Relaxed surfaces of HfTiO4 (I41md)

Miller indices refer to the conventional cell with roughly a = 6.7 Å, c = 6.2 Å. A slab's termination, or an adsorbate's site, needn't be the most stable one. Unless it was free, the lattice is the bulk crystal's, which may come from another functional.

A (100) slab (8 Hf, 32 O and 8 Ti atoms), relaxed in r2SCAN:
48
Lattice="6.1775 0 0 0 6.678 0 0 0 27.6436" pbc="T T F"
O 3.178 3.339 7.352
O 6.046 3.339 7.455
Hf 1.553 3.339 8.522
Ti 4.552 3.339 8.455
O 1.614 1.239 8.608
O 1.614 5.439 8.608
O 4.536 1.263 8.681
O 4.536 5.415 8.681
Hf 6.162 0 8.95
Ti 3.094 0 9.022
O 3.109 3.339 9.969
O 0.033 3.339 10.082
O 3.04 0 10.827
O 0.054 0 10.868
Ti 0.005 3.339 11.872
Hf 3.085 3.339 11.95
O 1.477 2.009 12.14
O 4.713 2.047 12.08
O 4.713 4.631 12.08
O 1.477 4.669 12.14
Ti 1.536 0 12.332
Hf 4.643 0 12.269
O 0.09 0 13.501
O 2.986 0 13.451
O 3.179 3.339 14.143
O 6.075 3.339 14.192
Ti 4.624 3.339 15.312
Hf 1.554 3.339 15.374
O 4.566 1.33 15.504
O 4.566 5.348 15.504
O 1.624 1.292 15.564
O 1.624 5.386 15.564
Hf 6.174 0 15.694
Ti 3.094 0 15.771
O 3.143 3.339 16.775
O 6.129 3.339 16.816
O 3.122 0 17.561
O 0.021 0 17.675
Ti 0.005 3.339 18.621
Hf 3.074 3.339 18.694
O 1.447 2.076 18.963
O 4.703 2.1 19.036
O 1.447 4.602 18.963
O 4.703 4.578 19.036
Hf 4.642 0 19.122
Ti 1.463 0 19.188
O 2.957 0 20.188
O 0.089 0 20.292
